Relaxed structures from a DFT study of these cases:
- Cl in place of one Cu atom 2.5 Å below the Cu(110) surface
- Cl in place of one Cu atom 3.7 Å below the Cu(110) surface

They can include metastable forms, forms that only their symmetry keeps from distorting, and reference structures, such as a clean host or a free molecule. Many lattices were held, and may come from another functional. Learned potentials proposed many of the starting structures, and made any amorphous part.

A slab (1 Cl and 53 Cu atoms), relaxed in rev-vdW-DF2 with the first 18 atoms held:
54
Lattice="7.6515 0 0 -2.5505 7.2139 0 0 0 23.7" pbc="T T F"
Cu 0 0 5.5
Cu 3.401 1.202 5.5
Cu -0.85 2.405 5.5
Cu 2.551 3.607 5.5
Cu -1.7 4.809 5.5
Cu 1.7 6.012 5.5
Cu 5.526 0.601 6.775
Cu 1.275 1.803 6.775
Cu 4.676 3.006 6.775
Cu 0.425 4.208 6.775
Cu 3.826 5.41 6.775
Cu -0.425 6.613 6.775
Cu 0 0 8.05
Cu 3.401 1.202 8.05
Cu -0.85 2.405 8.05
Cu 2.551 3.607 8.05
Cu -1.7 4.809 8.05
Cu 1.7 6.012 8.05
Cu 5.525 0.6 9.334
Cu 1.276 1.803 9.331
Cu 4.674 3.005 9.325
Cu 0.427 4.208 9.325
Cu 3.825 5.41 9.331
Cu -0.424 6.614 9.334
Cu 0 0 10.634
Cu 3.403 1.202 10.63
Cu 6.8 2.403 10.614
Cu 2.551 3.607 10.618
Cu -1.699 4.809 10.614
Cu 1.698 6.01 10.63
Cu 5.524 0.594 11.9
Cu 1.274 1.798 11.894
Cu 4.678 3.007 11.887
Cu 0.423 4.205 11.887
Cu 3.827 5.414 11.894
Cu -0.423 6.619 11.9
Cu 3.398 1.204 13.217
Cu -0.839 2.396 13.159
Cu 2.551 3.606 13.151
Cu 5.94 4.816 13.16
Cu 1.703 6.008 13.217
Cu -2.551 7.213 13.246
Cu 5.548 0.6 14.447
Cu -0.447 6.612 14.446
Cu 1.276 1.787 14.47
Cu 4.67 2.999 14.462
Cu 0.431 4.213 14.461
Cu 3.825 5.426 14.47
Cu -0.847 2.423 15.603
Cu 2.551 3.606 15.607
Cu 5.948 4.789 15.603
Cu 3.412 1.227 15.733
Cu 1.689 5.985 15.732
Cl 1.269 7.21 17.582

A slab (1 Cl and 53 Cu atoms), relaxed in rev-vdW-DF2 with the first 18 atoms held:
54
Lattice="7.6515 0 0 -2.5505 7.2139 0 0 0 23.7" pbc="T T F"
Cu 0 0 5.5
Cu 3.401 1.202 5.5
Cu -0.85 2.405 5.5
Cu 2.551 3.607 5.5
Cu -1.7 4.809 5.5
Cu 1.7 6.012 5.5
Cu 5.526 0.601 6.775
Cu 1.275 1.803 6.775
Cu 4.676 3.006 6.775
Cu 0.425 4.208 6.775
Cu 3.826 5.41 6.775
Cu -0.425 6.613 6.775
Cu 0 0 8.05
Cu 3.401 1.202 8.05
Cu -0.85 2.405 8.05
Cu 2.551 3.607 8.05
Cu -1.7 4.809 8.05
Cu 1.7 6.012 8.05
Cu 5.527 0.601 9.325
Cu 1.276 1.804 9.324
Cu 4.675 3.006 9.322
Cu 0.428 4.21 9.323
Cu 3.825 5.411 9.327
Cu -0.426 6.61 9.331
Cu 3.404 1.2 10.608
Cu 6.8 2.407 10.608
Cu 2.552 3.609 10.607
Cu 5.948 4.808 10.617
Cu 1.703 6.014 10.623
Cu -2.55 7.213 10.619
Cu 5.533 0.596 11.883
Cu 1.271 1.799 11.874
Cu 4.68 3.008 11.882
Cu 0.417 4.209 11.872
Cu 3.834 5.419 11.889
Cu -0.427 6.613 11.887
Cu 6.79 2.38 13.148
Cu 2.568 3.612 13.138
Cu 3.419 1.217 13.152
Cu 5.931 4.823 13.193
Cu 1.717 6.006 13.194
Cu 5.086 7.212 13.232
Cu 1.274 1.793 14.431
Cu 0.431 4.169 14.382
Cu -0.442 6.646 14.385
Cu 5.522 0.571 14.473
Cu 4.709 3.047 14.487
Cu 3.83 5.43 14.51
Cu 3.417 1.236 15.602
Cu -0.837 2.38 15.584
Cu 2.548 3.598 15.596
Cu -1.63 4.821 15.703
Cu 1.62 5.99 15.706
Cl -0.155 5.713 17.223

A slab (1 Cl and 53 Cu atoms), relaxed in rev-vdW-DF2 with the first 18 atoms held:
54
Lattice="7.6515 0 0 -2.5505 7.2139 0 0 0 23.7" pbc="T T F"
Cu 0 0 5.5
Cu 3.401 1.202 5.5
Cu -0.85 2.405 5.5
Cu 2.551 3.607 5.5
Cu -1.7 4.809 5.5
Cu 1.7 6.012 5.5
Cu 5.526 0.601 6.775
Cu 1.275 1.803 6.775
Cu 4.676 3.006 6.775
Cu 0.425 4.208 6.775
Cu 3.826 5.41 6.775
Cu -0.425 6.613 6.775
Cu 0 0 8.05
Cu 3.401 1.202 8.05
Cu -0.85 2.405 8.05
Cu 2.551 3.607 8.05
Cu -1.7 4.809 8.05
Cu 1.7 6.012 8.05
Cu 5.527 0.601 9.325
Cu 1.277 1.804 9.322
Cu 4.677 3.007 9.325
Cu 0.426 4.208 9.335
Cu 3.826 5.408 9.325
Cu -0.427 6.611 9.322
Cu 3.403 1.202 10.602
Cu -0.848 2.413 10.615
Cu 2.551 3.61 10.618
Cu 5.951 4.803 10.618
Cu 1.701 6.002 10.615
Cu 5.1 7.212 10.602
Cu 5.528 0.6 11.88
Cu 1.266 1.811 11.861
Cu 4.679 3.005 11.884
Cu 0.427 4.207 11.935
Cu 3.825 5.407 11.884
Cu -0.414 6.601 11.861
Cu 3.418 1.21 13.128
Cu 5.087 7.202 13.128
Cu 6.778 2.405 13.177
Cu 2.541 3.615 13.167
Cu -1.689 4.796 13.166
Cu 1.727 6.008 13.177
Cu 1.274 1.792 14.362
Cu -0.42 6.618 14.362
Cu 5.528 0.6 14.51
Cu 4.665 3.024 14.501
Cu 3.841 5.389 14.5
Cu 0.05 0.009 15.586
Cu 3.354 1.187 15.585
Cu -0.776 2.429 15.621
Cu 2.46 3.575 15.614
Cu -1.606 4.837 15.613
Cu 1.631 5.983 15.62
Cl 0.434 4.205 16.886

A slab (1 Cl and 53 Cu atoms), relaxed in rev-vdW-DF2 with the first 18 atoms held:
54
Lattice="7.6515 0 0 -2.5505 7.2139 0 0 0 23.7" pbc="T T F"
Cu 0 0 5.5
Cu 3.401 1.202 5.5
Cu -0.85 2.405 5.5
Cu 2.551 3.607 5.5
Cu -1.7 4.809 5.5
Cu 1.7 6.012 5.5
Cu 5.526 0.601 6.775
Cu 1.275 1.803 6.775
Cu 4.676 3.006 6.775
Cu 0.425 4.208 6.775
Cu 3.826 5.41 6.775
Cu -0.425 6.613 6.775
Cu 0 0 8.05
Cu 3.401 1.202 8.05
Cu -0.85 2.405 8.05
Cu 2.551 3.607 8.05
Cu -1.7 4.809 8.05
Cu 1.7 6.012 8.05
Cu 5.522 0.608 9.332
Cu 1.276 1.809 9.327
Cu 4.675 3.005 9.33
Cu 0.426 4.209 9.33
Cu 3.825 5.405 9.327
Cu -0.421 6.606 9.332
Cu 0 0 10.529
Cu 3.39 1.212 10.611
Cu -0.852 2.412 10.617
Cu 2.55 3.607 10.606
Cu 5.953 4.802 10.616
Cu 1.711 6.002 10.612
Cu 5.441 0.62 11.879
Cu 1.327 1.871 11.89
Cu 4.676 3.005 11.918
Cu 0.425 4.209 11.918
Cu 3.773 5.344 11.89
Cu -0.34 6.594 11.879
Cl -2.548 7.212 12.997
Cu 3.404 1.202 13.223
Cu 6.787 2.441 13.207
Cu 2.55 3.607 13.219
Cu -1.686 4.773 13.207
Cu 1.695 6.012 13.224
Cu 4.678 3.008 14.527
Cu 0.422 4.206 14.527
Cu 5.497 0.611 14.6
Cu 1.293 1.835 14.599
Cu 3.807 5.38 14.598
Cu -0.396 6.603 14.603
Cu 3.392 1.216 15.709
Cu 6.804 2.395 15.707
Cu 2.55 3.607 15.72
Cu 5.947 4.818 15.707
Cu 1.709 5.999 15.709
Cu 7.65 0 15.794

A slab (1 Cl and 53 Cu atoms), relaxed in rev-vdW-DF2 with the first 18 atoms held:
54
Lattice="7.6515 0 0 -2.5505 7.2139 0 0 0 23.7" pbc="T T F"
Cu 0 0 5.5
Cu 3.401 1.202 5.5
Cu -0.85 2.405 5.5
Cu 2.551 3.607 5.5
Cu -1.7 4.809 5.5
Cu 1.7 6.012 5.5
Cu 5.526 0.601 6.775
Cu 1.275 1.803 6.775
Cu 4.676 3.006 6.775
Cu 0.425 4.208 6.775
Cu 3.826 5.41 6.775
Cu -0.425 6.613 6.775
Cu 0 0 8.05
Cu 3.401 1.202 8.05
Cu -0.85 2.405 8.05
Cu 2.551 3.607 8.05
Cu -1.7 4.809 8.05
Cu 1.7 6.012 8.05
Cu 5.535 0.596 9.327
Cu 1.275 1.804 9.304
Cu 4.667 3.011 9.327
Cu 0.429 4.204 9.331
Cu 3.826 5.41 9.32
Cu -0.429 6.617 9.331
Cu 3.432 1.192 10.585
Cu 6.77 2.415 10.585
Cu 2.573 3.637 10.588
Cu -1.698 4.809 10.62
Cu 1.698 6.013 10.62
Cu 5.079 7.184 10.588
Cu 5.529 0.595 11.899
Cu 4.673 3.012 11.899
Cu 0.41 4.248 11.9
Cu 3.826 5.411 11.912
Cu -0.41 6.573 11.9
Cl 1.275 1.805 12.329
Cu 3.49 1.176 13.228
Cu 6.712 2.432 13.228
Cu 2.595 3.677 13.226
Cu -1.682 4.818 13.203
Cu 1.682 6.004 13.203
Cu 5.057 7.145 13.225
Cu 5.537 0.591 14.517
Cu 4.665 3.017 14.517
Cu 3.826 5.411 14.526
Cu 0.423 4.211 14.572
Cu -0.423 6.611 14.572
Cu 1.275 1.804 14.863
Cu 3.465 1.203 15.719
Cu 6.737 2.405 15.719
Cu 2.601 3.645 15.719
Cu 5.925 4.798 15.696
Cu 1.726 6.023 15.696
Cu 5.051 7.176 15.719
